Relaxed structures from a DFT study of SiMe3Cl adsorbed on bare Cu2O(111)

They can include metastable forms and reference structures, such as a clean host or a free molecule. Learned potentials proposed many of the starting structures, and made any amorphous part.

A slab (C3ClCu64H9O32Si), relaxed in r2SCAN+rVV10 with the first 48 atoms held:
110
Lattice="11.9648 0 0 -5.9824 10.3618 0 0 0 30" pbc="T T F"
O 3.5 1.739 5
O 9.482 1.739 5
O 0.509 6.92 5
O 6.491 6.92 5
Cu -1.04 2.603 5.627
Cu 4.942 2.603 5.627
Cu -4.031 7.784 5.627
Cu 1.951 7.784 5.627
Cu 3.378 0.077 5.687
Cu 9.361 0.077 5.687
Cu 2.124 2.662 5.716
Cu 8.107 2.662 5.716
Cu 0.387 5.258 5.687
Cu 6.369 5.258 5.687
Cu -0.867 7.843 5.716
Cu 5.116 7.843 5.716
O 0.505 3.472 6.111
O 6.487 3.472 6.111
O -2.486 8.653 6.111
O 3.496 8.653 6.111
Cu -2.011 4.684 6.224
Cu 3.971 4.684 6.224
Cu -5.002 9.865 6.224
Cu 0.98 9.865 6.224
O -0.15 0.395 7.472
O 5.833 0.395 7.472
O -3.141 5.576 7.472
O 2.841 5.576 7.472
Cu 0.05 3.676 7.914
Cu 6.032 3.676 7.914
Cu -2.941 8.857 7.914
Cu 3.041 8.857 7.914
Cu 1.334 1.229 8.211
Cu 4.325 1.218 8.158
Cu 7.316 1.229 8.211
Cu 10.307 1.218 8.158
Cu -1.658 6.41 8.211
Cu 1.334 6.399 8.158
Cu 4.325 6.41 8.211
Cu 7.316 6.399 8.158
Cu 2.772 3.872 8.253
Cu 8.754 3.872 8.253
Cu -0.219 9.053 8.253
Cu 5.763 9.053 8.253
O 2.842 2.11 8.836
O 8.824 2.11 8.836
O -0.149 7.291 8.836
O 5.833 7.291 8.836
O 5.802 3.918 9.74
O 2.663 8.867 9.731
O -3.205 9.085 9.742
O -0.224 3.741 9.751
Cu -1.693 4.743 10.285
Cu -4.79 9.853 10.327
Cu 1.25 9.916 10.31
Cu -0.291 2.002 10.393
Cu 5.82 2.204 10.44
Cu 7.298 4.806 10.382
Cu -3.157 7.374 10.45
Cu 4.159 9.699 10.432
Cu -1.704 9.972 10.375
Cu 1.275 4.562 10.475
Cu 4.28 4.691 10.459
Cu 2.715 7.158 10.451
Cu 8.778 1.839 10.662
Cu 2.946 2.111 10.671
Cu -0.226 7.015 10.66
Cu 5.88 7.329 10.665
O 11.605 0.267 11.043
O 5.777 0.47 11.049
O -3.155 5.638 11.055
O 2.744 5.448 11.171
Cu 9.132 4.398 12.45
O 8.723 1.492 12.492
O 3.087 2.109 12.517
O -0.358 6.644 12.484
O 5.94 7.392 12.504
Cu 0.021 9.608 12.47
Cu 0.672 0.322 12.627
Cu 7.411 2.739 12.837
Cu 4.631 3.085 12.789
Cu 5.975 5.56 12.774
Cu 4.188 7.901 12.798
Cu 3.069 0.311 12.942
Cu 1.372 2.653 12.917
Cu -0.375 4.844 12.893
Cu -1.664 7.892 12.873
Cu -4.466 8.322 12.862
Cu 2.539 10.063 12.892
Cu 10.281 2.363 12.973
Cu 3.267 5.382 12.98
Cu 1.158 7.568 12.977
O 6.14 3.874 13.409
O -0.209 3.186 13.597
O 2.628 8.396 13.584
O -2.928 8.98 13.555
Cl 2.779 5.095 15.12
H 5.676 7.162 15.122
H 5.919 4.117 15.62
H 4.217 8.002 15.675
C 5.002 7.302 15.971
Si 4.288 5.697 16.548
C 5.497 4.303 16.611
H 5.58 7.751 16.785
H 5.024 3.385 16.965
H 6.312 4.553 17.296
H 2.536 6.677 17.986
C 3.283 5.889 18.097
H 2.77 4.963 18.357
H 3.938 6.158 18.93

A slab (C3ClCu64H9O32Si), relaxed in r2SCAN+rVV10 with the first 48 atoms held:
110
Lattice="11.9648 0 0 -5.9824 10.3618 0 0 0 30" pbc="T T F"
O 3.5 1.739 5
O 9.482 1.739 5
O 0.509 6.92 5
O 6.491 6.92 5
Cu -1.04 2.603 5.627
Cu 4.942 2.603 5.627
Cu -4.031 7.784 5.627
Cu 1.951 7.784 5.627
Cu 3.378 0.077 5.687
Cu 9.361 0.077 5.687
Cu 2.124 2.662 5.716
Cu 8.107 2.662 5.716
Cu 0.387 5.258 5.687
Cu 6.369 5.258 5.687
Cu -0.867 7.843 5.716
Cu 5.116 7.843 5.716
O 0.505 3.472 6.111
O 6.487 3.472 6.111
O -2.486 8.653 6.111
O 3.496 8.653 6.111
Cu -2.011 4.684 6.224
Cu 3.971 4.684 6.224
Cu -5.002 9.865 6.224
Cu 0.98 9.865 6.224
O -0.15 0.395 7.472
O 5.833 0.395 7.472
O -3.141 5.576 7.472
O 2.841 5.576 7.472
Cu 0.05 3.676 7.914
Cu 6.032 3.676 7.914
Cu -2.941 8.857 7.914
Cu 3.041 8.857 7.914
Cu 1.334 1.229 8.211
Cu 4.325 1.218 8.158
Cu 7.316 1.229 8.211
Cu 10.307 1.218 8.158
Cu -1.658 6.41 8.211
Cu 1.334 6.399 8.158
Cu 4.325 6.41 8.211
Cu 7.316 6.399 8.158
Cu 2.772 3.872 8.253
Cu 8.754 3.872 8.253
Cu -0.219 9.053 8.253
Cu 5.763 9.053 8.253
O 2.842 2.11 8.836
O 8.824 2.11 8.836
O -0.149 7.291 8.836
O 5.833 7.291 8.836
O 5.708 3.899 9.736
O -3.257 8.938 9.745
O 2.68 9.103 9.721
O -0.173 3.679 9.754
Cu 1.266 4.721 10.3
Cu 7.303 4.671 10.307
Cu -1.762 9.916 10.272
Cu -1.65 4.54 10.446
Cu 4.224 4.8 10.379
Cu -3.164 7.201 10.385
Cu 2.692 7.39 10.423
Cu 4.213 9.864 10.444
Cu 1.205 9.999 10.39
Cu -0.19 1.964 10.464
Cu 5.689 2.192 10.451
Cu -4.744 9.758 10.483
Cu 2.803 1.841 10.662
Cu 8.676 2.154 10.663
Cu -0.23 7.028 10.661
Cu 5.626 7.281 10.66
O -3.122 5.467 11.032
O 2.717 5.657 11.034
O 5.672 0.458 11.06
O 11.724 0.254 11.185
O 2.872 1.47 12.488
O 8.53 2.231 12.502
Cu 2.499 4.445 12.466
O -0.245 6.703 12.494
O 5.394 7.292 12.495
Cu -0.659 9.604 12.467
Cu 7.803 5.514 12.61
Cu 3.856 8.292 12.735
Cu 8.49 0.403 12.785
Cu 10.271 2.741 12.832
Cu 1.074 7.945 12.837
Cu 4.174 2.72 12.887
Cu 6.973 3.152 12.874
Cu -0.03 4.91 12.877
Cu 5.41 5.494 12.932
Cu 7.103 7.847 12.915
Cu -3.111 10.034 12.908
Cu 11.193 0.188 12.991
Cu 1.354 2.402 12.954
Cu -1.806 7.565 12.977
O 2.358 9.069 13.402
O -0.11 3.239 13.555
O 5.436 3.81 13.568
O -3.286 8.376 13.611
H 4.238 7.344 15.056
Cl 11.609 0.238 15.165
H 2.377 9.667 15.578
H 5.885 7.346 15.709
C 4.838 7.551 15.946
Si 4.594 9.289 16.534
C 2.833 9.838 16.557
H 4.525 6.854 16.728
H 8.728 0.534 16.813
H 2.277 9.259 17.301
H -5.406 9.362 18.03
C 5.504 9.628 18.116
H 11.42 0.319 18.395
H 5.07 9.035 18.925

A slab (C3ClCu64H9O32Si), relaxed in r2SCAN+rVV10 with the first 48 atoms held:
110
Lattice="11.9648 0 0 -5.9824 10.3618 0 0 0 30" pbc="T T F"
O 3.5 1.739 5
O 9.482 1.739 5
O 0.509 6.92 5
O 6.491 6.92 5
Cu -1.04 2.603 5.627
Cu 4.942 2.603 5.627
Cu -4.031 7.784 5.627
Cu 1.951 7.784 5.627
Cu 3.378 0.077 5.687
Cu 9.361 0.077 5.687
Cu 2.124 2.662 5.716
Cu 8.107 2.662 5.716
Cu 0.387 5.258 5.687
Cu 6.369 5.258 5.687
Cu -0.867 7.843 5.716
Cu 5.116 7.843 5.716
O 0.505 3.472 6.111
O 6.487 3.472 6.111
O -2.486 8.653 6.111
O 3.496 8.653 6.111
Cu -2.011 4.684 6.224
Cu 3.971 4.684 6.224
Cu -5.002 9.865 6.224
Cu 0.98 9.865 6.224
O -0.15 0.395 7.472
O 5.833 0.395 7.472
O -3.141 5.576 7.472
O 2.841 5.576 7.472
Cu 0.05 3.676 7.914
Cu 6.032 3.676 7.914
Cu -2.941 8.857 7.914
Cu 3.041 8.857 7.914
Cu 1.334 1.229 8.211
Cu 4.325 1.218 8.158
Cu 7.316 1.229 8.211
Cu 10.307 1.218 8.158
Cu -1.658 6.41 8.211
Cu 1.334 6.399 8.158
Cu 4.325 6.41 8.211
Cu 7.316 6.399 8.158
Cu 2.772 3.872 8.253
Cu 8.754 3.872 8.253
Cu -0.219 9.053 8.253
Cu 5.763 9.053 8.253
O 2.842 2.11 8.836
O 8.824 2.11 8.836
O -0.149 7.291 8.836
O 5.833 7.291 8.836
O -0.247 3.717 9.749
O 5.741 3.827 9.738
O -3.256 9.037 9.735
O 2.728 8.967 9.735
Cu -1.719 4.687 10.308
Cu 1.273 4.654 10.277
Cu 7.236 4.745 10.348
Cu 1.24 9.927 10.289
Cu 5.742 2.11 10.435
Cu 2.758 7.243 10.419
Cu -3.205 7.317 10.428
Cu -1.763 9.918 10.382
Cu -0.26 2 10.462
Cu 4.252 4.667 10.453
Cu 4.236 9.761 10.472
Cu -4.749 9.856 10.472
Cu 8.712 1.822 10.665
Cu 2.737 2.023 10.666
Cu -0.283 7.002 10.661
Cu 5.818 7.196 10.659
O -3.196 5.573 11.017
O 5.722 0.383 11.072
O 2.734 5.517 11.078
O 11.677 0.29 11.191
Cu 8.836 4.264 12.373
Cu 0.004 9.373 12.353
O 8.546 1.363 12.476
O 2.668 1.966 12.514
O -0.437 6.528 12.469
O 5.85 7.114 12.492
Cu 2.007 4.765 12.659
Cu 5.902 5.276 12.732
Cu 2.742 0.149 12.821
Cu 7.169 2.549 12.816
Cu 4.236 2.914 12.764
Cu -1.754 7.76 12.844
Cu 4.154 7.798 12.767
Cu -4.568 8.073 12.772
Cu 2.455 9.918 12.879
Cu 10.028 2.297 13.035
Cu -0.487 4.771 13.021
Cu 1.124 7.37 12.983
Cu 5.914 10.275 13.015
Cu 1.036 2.592 13.059
O 5.805 3.589 13.358
O -3.067 8.827 13.447
O 2.582 8.244 13.559
O -0.527 3.131 13.781
H 5.888 6.866 15.001
Cl 11.519 0.051 15.179
H 4.298 7.377 15.591
H -3.598 8.704 15.612
C 5.346 7.241 15.872
Si 6.081 8.806 16.524
H 5.396 6.472 16.65
C -4.04 8.821 16.607
H -3.674 9.755 17.037
H -3.695 7.997 17.238
H 4.175 9.412 17.973
C 5.259 9.364 18.091
H 5.615 10.348 18.402
H 5.48 8.656 18.894

A slab (C3ClCu64H9O32Si), relaxed in r2SCAN+rVV10 with the first 48 atoms held:
110
Lattice="11.9648 0 0 -5.9824 10.3618 0 0 0 30" pbc="T T F"
O 3.5 1.739 5
O 9.482 1.739 5
O 0.509 6.92 5
O 6.491 6.92 5
Cu -1.04 2.603 5.627
Cu 4.942 2.603 5.627
Cu -4.031 7.784 5.627
Cu 1.951 7.784 5.627
Cu 3.378 0.077 5.687
Cu 9.361 0.077 5.687
Cu 2.124 2.662 5.716
Cu 8.107 2.662 5.716
Cu 0.387 5.258 5.687
Cu 6.369 5.258 5.687
Cu -0.867 7.843 5.716
Cu 5.116 7.843 5.716
O 0.505 3.472 6.111
O 6.487 3.472 6.111
O -2.486 8.653 6.111
O 3.496 8.653 6.111
Cu -2.011 4.684 6.224
Cu 3.971 4.684 6.224
Cu -5.002 9.865 6.224
Cu 0.98 9.865 6.224
O -0.15 0.395 7.472
O 5.833 0.395 7.472
O -3.141 5.576 7.472
O 2.841 5.576 7.472
Cu 0.05 3.676 7.914
Cu 6.032 3.676 7.914
Cu -2.941 8.857 7.914
Cu 3.041 8.857 7.914
Cu 1.334 1.229 8.211
Cu 4.325 1.218 8.158
Cu 7.316 1.229 8.211
Cu 10.307 1.218 8.158
Cu -1.658 6.41 8.211
Cu 1.334 6.399 8.158
Cu 4.325 6.41 8.211
Cu 7.316 6.399 8.158
Cu 2.772 3.872 8.253
Cu 8.754 3.872 8.253
Cu -0.219 9.053 8.253
Cu 5.763 9.053 8.253
O 2.842 2.11 8.836
O 8.824 2.11 8.836
O -0.149 7.291 8.836
O 5.833 7.291 8.836
O -0.238 3.73 9.748
O 5.796 3.921 9.742
O 2.678 8.869 9.733
O -3.197 9.09 9.743
Cu -1.698 4.739 10.293
Cu -4.784 9.858 10.32
Cu 1.257 9.915 10.304
Cu -0.291 1.994 10.4
Cu 5.824 2.206 10.442
Cu 4.26 4.689 10.444
Cu 7.296 4.807 10.378
Cu 2.705 7.152 10.437
Cu 4.173 9.701 10.434
Cu -1.696 9.977 10.376
Cu 1.26 4.549 10.475
Cu -3.148 7.379 10.45
Cu 8.762 1.831 10.664
Cu 2.949 2.118 10.669
Cu -0.227 7.015 10.656
Cu 5.929 7.324 10.665
O 11.617 0.264 11.059
O 5.787 0.47 11.051
O -3.159 5.641 11.053
O 2.723 5.446 11.16
Cu 9.093 4.394 12.448
O 8.689 1.466 12.493
O 3.086 2.13 12.516
O -0.343 6.644 12.473
O 6.037 7.378 12.507
Cu 0.055 9.603 12.466
Cu 0.702 0.273 12.634
Cu 4.64 3.095 12.79
Cu 6.036 5.556 12.834
Cu 4.294 7.887 12.821
Cu 1.344 2.636 12.863
Cu 7.392 2.726 12.864
Cu -0.401 4.84 12.883
Cu 3.448 5.436 12.92
Cu -1.626 7.898 12.894
Cu -4.387 8.318 12.9
Cu 2.569 10.025 12.88
Cu 3.096 0.334 12.952
Cu 10.243 2.351 12.959
Cu 1.194 7.553 12.953
O 6.135 3.866 13.461
O 2.699 8.345 13.545
O -0.232 3.167 13.562
O -2.863 9.01 13.583
H 2.523 4.593 14.323
H 3.223 6.216 14.887
C 3.014 5.166 15.147
H 3.932 4.656 15.446
H 0.58 3.089 15.838
Cl 0.157 6.344 15.834
Si 1.721 5.148 16.511
C 1.068 3.434 16.754
H 1.878 2.743 17.001
H 0.336 3.404 17.563
H 2.755 6.939 17.852
C 2.403 5.926 18.05
H 3.242 5.341 18.433
H 1.64 5.978 18.829

A slab (C3ClCu64H9O32Si), relaxed in r2SCAN+rVV10 with the first 48 atoms held:
110
Lattice="11.9648 0 0 -5.9824 10.3618 0 0 0 30" pbc="T T F"
O 3.5 1.739 5
O 9.482 1.739 5
O 0.509 6.92 5
O 6.491 6.92 5
Cu -1.04 2.603 5.627
Cu 4.942 2.603 5.627
Cu -4.031 7.784 5.627
Cu 1.951 7.784 5.627
Cu 3.378 0.077 5.687
Cu 9.361 0.077 5.687
Cu 2.124 2.662 5.716
Cu 8.107 2.662 5.716
Cu 0.387 5.258 5.687
Cu 6.369 5.258 5.687
Cu -0.867 7.843 5.716
Cu 5.116 7.843 5.716
O 0.505 3.472 6.111
O 6.487 3.472 6.111
O -2.486 8.653 6.111
O 3.496 8.653 6.111
Cu -2.011 4.684 6.224
Cu 3.971 4.684 6.224
Cu -5.002 9.865 6.224
Cu 0.98 9.865 6.224
O -0.15 0.395 7.472
O 5.833 0.395 7.472
O -3.141 5.576 7.472
O 2.841 5.576 7.472
Cu 0.05 3.676 7.914
Cu 6.032 3.676 7.914
Cu -2.941 8.857 7.914
Cu 3.041 8.857 7.914
Cu 1.334 1.229 8.211
Cu 4.325 1.218 8.158
Cu 7.316 1.229 8.211
Cu 10.307 1.218 8.158
Cu -1.658 6.41 8.211
Cu 1.334 6.399 8.158
Cu 4.325 6.41 8.211
Cu 7.316 6.399 8.158
Cu 2.772 3.872 8.253
Cu 8.754 3.872 8.253
Cu -0.219 9.053 8.253
Cu 5.763 9.053 8.253
O 2.842 2.11 8.836
O 8.824 2.11 8.836
O -0.149 7.291 8.836
O 5.833 7.291 8.836
O -0.321 3.803 9.735
O 5.814 3.799 9.746
O 2.758 8.959 9.748
O -3.309 9.124 9.72
Cu 1.26 4.625 10.283
Cu 7.272 4.786 10.321
Cu 5.797 2.084 10.422
Cu -1.76 4.783 10.377
Cu 2.809 7.209 10.359
Cu 1.25 9.804 10.414
Cu 4.257 9.848 10.406
Cu -1.805 9.923 10.449
Cu -0.312 2.11 10.502
Cu 4.311 4.608 10.45
Cu -3.305 7.446 10.494
Cu -4.773 9.951 10.479
Cu 8.772 1.852 10.659
Cu 2.732 2.262 10.659
Cu 5.752 7.088 10.654
Cu -0.434 7.26 10.663
O 5.743 0.347 11.043
O 2.783 5.471 10.988
O -3.233 5.7 11.044
O 11.679 0.389 11.195
Cu 2.831 0.495 12.48
O 8.765 1.533 12.49
O 2.622 2.389 12.488
Cu 8.492 4.549 12.523
Cu 1.678 5.671 12.51
O 5.738 6.905 12.487
O -0.802 7.282 12.484
Cu 7.096 8.151 12.689
Cu 4.35 2.931 12.815
Cu 1.012 3.245 12.793
Cu 4.088 7.688 12.809
Cu 5.57 0.093 12.866
Cu 10.111 2.744 12.878
Cu 5.964 5.111 12.866
Cu -0.701 5.49 12.933
Cu 0.897 7.894 12.946
Cu -2.199 8.439 12.905
Cu 5.162 9.968 12.851
Cu 2.656 10.089 12.857
Cu 7.298 2.527 12.985
O -0.549 3.795 13.534
O 2.558 8.387 13.46
O 5.898 3.459 13.584
O -3.722 9.362 13.604
H -0.199 0.686 14.396
H 5.323 9.268 14.657
Cl -0.379 9.787 14.861
C 5.912 10.139 15.026
H 2.286 1.821 15.098
Si -4.211 9.772 15.175
C 2.562 0.984 15.747
H 3.648 0.92 15.786
H 7.586 7.408 15.864
H 11.413 0.04 15.972
H -2.807 8.103 16.289
C -3.881 8.301 16.251
H 2.193 1.216 16.751
H -4.231 8.464 17.272

A slab (C3ClCu64H9O32Si), relaxed in r2SCAN+rVV10 with the first 48 atoms held:
110
Lattice="11.9648 0 0 -5.9824 10.3618 0 0 0 30" pbc="T T F"
O 3.5 1.739 5
O 9.482 1.739 5
O 0.509 6.92 5
O 6.491 6.92 5
Cu -1.04 2.603 5.627
Cu 4.942 2.603 5.627
Cu -4.031 7.784 5.627
Cu 1.951 7.784 5.627
Cu 3.378 0.077 5.687
Cu 9.361 0.077 5.687
Cu 2.124 2.662 5.716
Cu 8.107 2.662 5.716
Cu 0.387 5.258 5.687
Cu 6.369 5.258 5.687
Cu -0.867 7.843 5.716
Cu 5.116 7.843 5.716
O 0.505 3.472 6.111
O 6.487 3.472 6.111
O -2.486 8.653 6.111
O 3.496 8.653 6.111
Cu -2.011 4.684 6.224
Cu 3.971 4.684 6.224
Cu -5.002 9.865 6.224
Cu 0.98 9.865 6.224
O -0.15 0.395 7.472
O 5.833 0.395 7.472
O -3.141 5.576 7.472
O 2.841 5.576 7.472
Cu 0.05 3.676 7.914
Cu 6.032 3.676 7.914
Cu -2.941 8.857 7.914
Cu 3.041 8.857 7.914
Cu 1.334 1.229 8.211
Cu 4.325 1.218 8.158
Cu 7.316 1.229 8.211
Cu 10.307 1.218 8.158
Cu -1.658 6.41 8.211
Cu 1.334 6.399 8.158
Cu 4.325 6.41 8.211
Cu 7.316 6.399 8.158
Cu 2.772 3.872 8.253
Cu 8.754 3.872 8.253
Cu -0.219 9.053 8.253
Cu 5.763 9.053 8.253
O 2.842 2.11 8.836
O 8.824 2.11 8.836
O -0.149 7.291 8.836
O 5.833 7.291 8.836
O 5.724 3.767 9.745
O -0.176 3.942 9.74
O -3.315 8.973 9.724
O 2.819 8.992 9.754
Cu 1.25 9.818 10.308
Cu -4.745 9.973 10.33
Cu 5.701 2.019 10.366
Cu 7.242 4.609 10.405
Cu 4.245 4.677 10.41
Cu -3.271 7.264 10.417
Cu -1.798 9.768 10.432
Cu 4.285 9.954 10.374
Cu -0.144 2.259 10.502
Cu -1.675 4.746 10.463
Cu 1.306 4.761 10.481
Cu 2.841 7.291 10.505
Cu 2.801 1.899 10.655
Cu 9.007 2.086 10.672
Cu 5.769 7.028 10.659
Cu -0.14 7.434 10.662
O 5.698 0.283 11.002
O -0.228 0.513 11.05
O 8.721 5.528 11.046
O 2.801 5.569 11.193
Cu 6.792 0.471 12.539
O 2.753 1.71 12.487
O 9.291 2.088 12.504
Cu -0.333 5.669 12.49
O 5.712 6.698 12.488
O -0.114 7.56 12.493
Cu 5.984 9.712 12.521
Cu 1.397 2.96 12.679
Cu 4.405 2.49 12.817
Cu 3.332 4.77 12.844
Cu -1.843 8.101 12.813
Cu 1.497 8.413 12.804
Cu 9.185 0.294 12.939
Cu -1.278 3.249 12.918
Cu 5.838 4.893 12.857
Cu 8.904 5.272 12.868
Cu 4.366 7.908 12.873
Cu -3.455 10.278 12.866
Cu 7.59 2.694 12.951
Cu 7.178 7.693 12.99
O 5.932 3.193 13.468
O 3.063 8.958 13.535
O 0.252 4.17 13.601
O -3.388 8.627 13.588
H 2.726 5.843 14.401
H 3.171 4.058 14.646
Cl 8.874 4.615 14.867
C 2.589 4.93 15.024
H 0.261 6.997 15.09
Si 0.744 4.579 15.17
C -0.03 6.163 15.737
H -1.118 6.113 15.767
H 0.889 2.215 15.868
H 3.074 5.18 15.972
H -0.677 2.927 16.287
C 0.399 3.115 16.25
H 0.334 6.391 16.744
H 0.747 3.279 17.273

A slab (C3ClCu64H9O32Si), relaxed in r2SCAN+rVV10 with the first 48 atoms held:
110
Lattice="11.9648 0 0 -5.9824 10.3618 0 0 0 30" pbc="T T F"
O 3.5 1.739 5
O 9.482 1.739 5
O 0.509 6.92 5
O 6.491 6.92 5
Cu -1.04 2.603 5.627
Cu 4.942 2.603 5.627
Cu -4.031 7.784 5.627
Cu 1.951 7.784 5.627
Cu 3.378 0.077 5.687
Cu 9.361 0.077 5.687
Cu 2.124 2.662 5.716
Cu 8.107 2.662 5.716
Cu 0.387 5.258 5.687
Cu 6.369 5.258 5.687
Cu -0.867 7.843 5.716
Cu 5.116 7.843 5.716
O 0.505 3.472 6.111
O 6.487 3.472 6.111
O -2.486 8.653 6.111
O 3.496 8.653 6.111
Cu -2.011 4.684 6.224
Cu 3.971 4.684 6.224
Cu -5.002 9.865 6.224
Cu 0.98 9.865 6.224
O -0.15 0.395 7.472
O 5.833 0.395 7.472
O -3.141 5.576 7.472
O 2.841 5.576 7.472
Cu 0.05 3.676 7.914
Cu 6.032 3.676 7.914
Cu -2.941 8.857 7.914
Cu 3.041 8.857 7.914
Cu 1.334 1.229 8.211
Cu 4.325 1.218 8.158
Cu 7.316 1.229 8.211
Cu 10.307 1.218 8.158
Cu -1.658 6.41 8.211
Cu 1.334 6.399 8.158
Cu 4.325 6.41 8.211
Cu 7.316 6.399 8.158
Cu 2.772 3.872 8.253
Cu 8.754 3.872 8.253
Cu -0.219 9.053 8.253
Cu 5.763 9.053 8.253
O 2.842 2.11 8.836
O 8.824 2.11 8.836
O -0.149 7.291 8.836
O 5.833 7.291 8.836
O -0.166 3.754 9.747
O 5.685 3.844 9.733
O -3.235 8.949 9.745
O 2.662 9.069 9.726
Cu 7.269 4.644 10.3
Cu 1.288 4.753 10.314
Cu -1.728 9.919 10.266
Cu -0.197 2.038 10.429
Cu -1.665 4.573 10.441
Cu 4.227 4.787 10.384
Cu -3.169 7.204 10.369
Cu -4.742 9.784 10.415
Cu 5.692 2.146 10.482
Cu 2.682 7.39 10.494
Cu 4.157 9.873 10.469
Cu 1.213 9.951 10.451
Cu 2.807 1.816 10.665
Cu 8.732 2.198 10.662
Cu -0.239 7.025 10.653
Cu 5.589 7.24 10.665
O 8.802 5.467 11.007
O 11.706 0.3 11.051
O 5.705 0.419 11.134
O 2.739 5.655 11.079
O 2.859 1.39 12.484
O 8.629 2.288 12.493
Cu 2.529 4.377 12.46
O -0.24 6.705 12.48
O 5.281 7.224 12.493
Cu -0.804 9.586 12.506
Cu 8.674 0.415 12.591
Cu 7.752 5.562 12.581
Cu 1.093 7.962 12.734
Cu -1.6 2.792 12.843
Cu 7.023 3.151 12.813
Cu 3.841 8.343 12.843
Cu 11.616 0.033 12.877
Cu 4.178 2.632 12.873
Cu 0.017 4.924 12.89
Cu 5.355 5.426 12.921
Cu -1.855 7.492 12.922
Cu -3.217 9.957 12.922
Cu 1.38 2.359 13.002
Cu 6.976 7.809 12.992
O 5.456 3.726 13.515
O -0.033 3.273 13.605
O -3.336 8.27 13.569
O 2.282 9.169 13.571
H -0.402 10.058 14.729
Cl 5.783 9.823 14.885
H 7.903 1.523 15.23
Si 1.948 9.416 15.237
H -0.339 8.367 15.274
C 0.091 9.36 15.427
H 9.559 0.922 15.48
C 8.508 0.751 15.716
H 2.395 7.056 15.777
H 3.84 8.052 16.042
C 2.754 8.02 16.151
H -0.194 9.69 16.431
H 8.384 0.877 16.796
H 2.52 8.065 17.218

A slab (C3ClCu64H9O32Si), relaxed in r2SCAN+rVV10 with the first 48 atoms held:
110
Lattice="11.9648 0 0 -5.9824 10.3618 0 0 0 30" pbc="T T F"
O 3.5 1.739 5
O 9.482 1.739 5
O 0.509 6.92 5
O 6.491 6.92 5
Cu -1.04 2.603 5.627
Cu 4.942 2.603 5.627
Cu -4.031 7.784 5.627
Cu 1.951 7.784 5.627
Cu 3.378 0.077 5.687
Cu 9.361 0.077 5.687
Cu 2.124 2.662 5.716
Cu 8.107 2.662 5.716
Cu 0.387 5.258 5.687
Cu 6.369 5.258 5.687
Cu -0.867 7.843 5.716
Cu 5.116 7.843 5.716
O 0.505 3.472 6.111
O 6.487 3.472 6.111
O -2.486 8.653 6.111
O 3.496 8.653 6.111
Cu -2.011 4.684 6.224
Cu 3.971 4.684 6.224
Cu -5.002 9.865 6.224
Cu 0.98 9.865 6.224
O -0.15 0.395 7.472
O 5.833 0.395 7.472
O -3.141 5.576 7.472
O 2.841 5.576 7.472
Cu 0.05 3.676 7.914
Cu 6.032 3.676 7.914
Cu -2.941 8.857 7.914
Cu 3.041 8.857 7.914
Cu 1.334 1.229 8.211
Cu 4.325 1.218 8.158
Cu 7.316 1.229 8.211
Cu 10.307 1.218 8.158
Cu -1.658 6.41 8.211
Cu 1.334 6.399 8.158
Cu 4.325 6.41 8.211
Cu 7.316 6.399 8.158
Cu 2.772 3.872 8.253
Cu 8.754 3.872 8.253
Cu -0.219 9.053 8.253
Cu 5.763 9.053 8.253
O 2.842 2.11 8.836
O 8.824 2.11 8.836
O -0.149 7.291 8.836
O 5.833 7.291 8.836
O -0.328 3.685 9.73
O 5.768 3.904 9.742
O -3.172 9.099 9.74
O 2.767 8.922 9.751
Cu -1.742 4.734 10.309
Cu 4.183 4.672 10.327
Cu 1.298 9.923 10.285
Cu 5.817 2.192 10.45
Cu 1.168 4.517 10.432
Cu 7.269 4.791 10.375
Cu 2.7 7.182 10.393
Cu -3.154 7.385 10.44
Cu -1.676 9.987 10.382
Cu -0.276 1.976 10.452
Cu 4.267 9.742 10.475
Cu -4.694 9.872 10.46
Cu 8.747 1.834 10.661
Cu 2.889 2.147 10.665
Cu -0.195 7.019 10.662
Cu 5.938 7.292 10.671
O 2.631 5.448 11.043
O -3.196 5.651 11.049
O 5.818 0.456 11.055
O 11.717 0.267 11.173
Cu 0.159 9.578 12.449
O 8.614 1.462 12.484
O 2.948 2.211 12.504
Cu 8.994 4.425 12.469
O -0.249 6.672 12.491
O 6.079 7.289 12.516
Cu 3.663 5.503 12.627
Cu 2.984 0.379 12.773
Cu 1.195 2.719 12.797
Cu -1.562 7.919 12.836
Cu -4.341 8.264 12.788
Cu 7.308 2.71 12.873
Cu 4.507 3.14 12.862
Cu -0.453 4.881 12.891
Cu 6.06 5.491 12.942
Cu 4.364 7.833 12.918
Cu 2.617 10.023 12.894
Cu 0.275 0.198 12.982
Cu 10.13 2.385 12.977
Cu 1.308 7.543 12.973
O -2.833 9.055 13.408
O -0.365 3.214 13.583
O 6.045 3.798 13.555
O 2.783 8.365 13.598
H 2.674 2.007 15.121
Cl 5.78 10.269 15.123
H -3.034 9.322 15.615
H 1.206 2.831 15.674
C 1.999 2.139 15.97
Si 1.303 0.526 16.547
C -3.454 9.509 16.609
H 2.572 2.593 16.784
H -3.912 8.586 16.97
H -2.637 9.773 17.287
H -0.454 1.487 17.992
C 0.299 0.705 18.098
H 5.777 10.135 18.355
H 0.953 0.976 18.931
